Relaxed structures: R-3 Mo3Te4(10-11) on P63mc AlN(11-20)

1 cell of Mo3Te4(10-11) on 2 of AlN(11-20), with [01-1-1] along [1-101]; the film is strained by +4.5% and +1.1% in the plane and −0.6% along its normal. The learned potential PET-MAD placed the film on the substrate, for up to three pairs of terminations. DFT then relaxed up to 6 Å on each side of the interface, with the rest of the substrate held and the rest of the film rigid, and the same atoms of each slab alone.

The interface (48 Al, 12 Mo, 48 N and 16 Te atoms), relaxed in r2SCAN+rVV10:
124
Lattice="4.9718 5.3721 0 -4.9718 5.3721 0 0 0 44.8" pbc="T T F"
N 0.623 4.478 6.891
N -1.865 6.269 6.89
N 3.107 6.269 6.89
N 0.623 9.85 6.891
Al -0.102 0.734 7.061
Al -2.587 4.64 7.058
Al 2.385 4.64 7.058
Al -0.103 6.106 7.061
N 0.591 1.79 8.411
N -1.895 3.582 8.409
Al 0.001 3.568 8.373
N 3.077 3.582 8.409
Al -2.484 7.176 8.373
N 0.591 7.162 8.411
Al 2.488 7.176 8.373
Al 0.001 8.94 8.373
Al -0.009 0.891 9.985
Al -2.494 4.482 9.985
N 0.577 4.468 9.966
Al 2.478 4.482 9.985
N -1.909 6.277 9.966
Al -0.009 6.263 9.985
N 3.063 6.277 9.966
N 0.577 9.84 9.966
N 0.582 1.79 11.519
N -1.904 3.582 11.518
Al -0.009 3.579 11.52
N 3.068 3.582 11.518
Al -2.494 7.166 11.521
N 0.582 7.162 11.519
Al 2.477 7.166 11.521
Al -0.009 8.951 11.52
Al -0.008 0.895 13.067
Al -2.494 4.477 13.067
N 0.58 4.477 13.067
Al 2.478 4.477 13.067
N -1.906 6.267 13.067
Al -0.008 6.267 13.067
N 3.066 6.267 13.067
N 0.58 9.849 13.067
N 0.58 1.791 14.618
N -1.906 3.581 14.618
Al -0.008 3.581 14.618
N 3.066 3.581 14.618
Al -2.494 7.163 14.618
N 0.58 7.163 14.618
Al 2.478 7.163 14.618
Al -0.008 8.954 14.618
Al -0.008 0.895 16.169
Al -2.494 4.477 16.169
N 0.58 4.477 16.169
Al 2.478 4.477 16.169
N -1.906 6.267 16.169
Al -0.008 6.267 16.169
N 3.066 6.267 16.169
N 0.58 9.849 16.169
N 0.58 1.791 17.72
N -1.906 3.581 17.72
Al -0.008 3.581 17.72
N 3.066 3.581 17.72
Al -2.494 7.163 17.72
N 0.58 7.163 17.72
Al 2.478 7.163 17.72
Al -0.008 8.954 17.72
Al -0.014 0.893 19.267
Al -2.497 4.481 19.265
N 0.583 4.481 19.266
Al 2.477 4.479 19.27
N -1.902 6.272 19.27
Al -0.004 6.273 19.288
N 3.059 6.27 19.279
N 0.575 9.845 19.28
N 0.57 1.78 20.806
N -1.913 3.592 20.804
Al -0.014 3.582 20.806
N 3.066 3.585 20.823
Al -2.5 7.166 20.816
Al 2.476 7.173 20.833
Al -0.009 8.946 20.838
N 0.581 7.162 20.858
Al -0.022 0.879 22.386
Al -2.493 4.495 22.378
N 0.597 4.497 22.353
Al 2.474 4.489 22.367
N -1.875 6.277 22.366
Al 0.013 6.273 22.45
N 3.051 6.263 22.408
N 0.57 9.834 22.419
Al -0.096 3.457 23.743
N 0.597 1.794 23.814
N -1.875 3.612 23.827
Al -2.582 7.174 23.822
N 3.108 3.549 23.889
Al 2.473 7.302 23.869
Al -0.014 8.899 23.942
N 0.634 7.186 24.013
Te 1.699 4.234 25.599
Te -1.959 6.019 26.199
Mo 0.766 6.68 26.266
Te -1.456 2.009 26.596
Te 0.136 9.322 27.051
Mo -0.229 4.524 27.683
Mo 2.492 5.2 27.924
Mo -0.863 7.028 28.462
Mo 1.739 7.71 28.686
Te 1.47 2.915 29.096
Te -1.917 4.808 29.804
Mo 0.802 5.531 29.925
Te 3.467 6.241 30.22
Te 0.015 8.068 30.834
Te 1.117 4.335 32.481
Te -2.392 6.186 33.149
Mo 0.26 6.871 33.4
Te -2.049 2.261 33.515
Te -0.355 9.444 34.356
Mo -0.647 4.635 34.587
Mo 2.033 5.355 34.849
Mo -1.338 7.065 35.501
Mo 1.278 7.749 35.8
Te 1.032 2.949 36.047
Te -2.278 4.774 36.887
Mo 0.416 5.502 36.897
Te 3.053 6.196 37.235
Te -0.429 7.884 37.944

The strained slab of R-3 Mo3Te4(10-11) alone (12 Mo and 16 Te atoms), relaxed in r2SCAN+rVV10:
28
Lattice="4.9718 5.3721 0 -4.9718 5.3721 0 0 0 25.6" pbc="T T F"
Te 1.346 4.548 6.487
Te -2.049 6.314 7.203
Mo 0.579 6.952 7.508
Te -1.736 2.318 7.56
Te -0.069 9.489 8.326
Mo -0.339 4.722 8.675
Mo 2.295 5.393 8.915
Mo -1.052 7.141 9.595
Mo 1.589 7.839 9.835
Te 1.335 3.064 10.069
Te -1.995 4.875 10.902
Mo 0.689 5.619 11.049
Te 3.353 6.316 11.254
Te -0.139 8.13 11.962
Te 0.963 4.397 13.61
Te -2.546 6.248 14.278
Mo 0.106 6.933 14.529
Te 2.769 7.696 14.644
Te -0.509 9.506 15.485
Mo -0.801 4.697 15.716
Mo 1.879 5.417 15.978
Mo -1.492 7.127 16.63
Mo 1.124 7.811 16.929
Te 0.878 3.012 17.176
Te -2.432 4.836 18.016
Mo 0.262 5.564 18.026
Te 2.899 6.258 18.364
Te -0.583 7.946 19.073
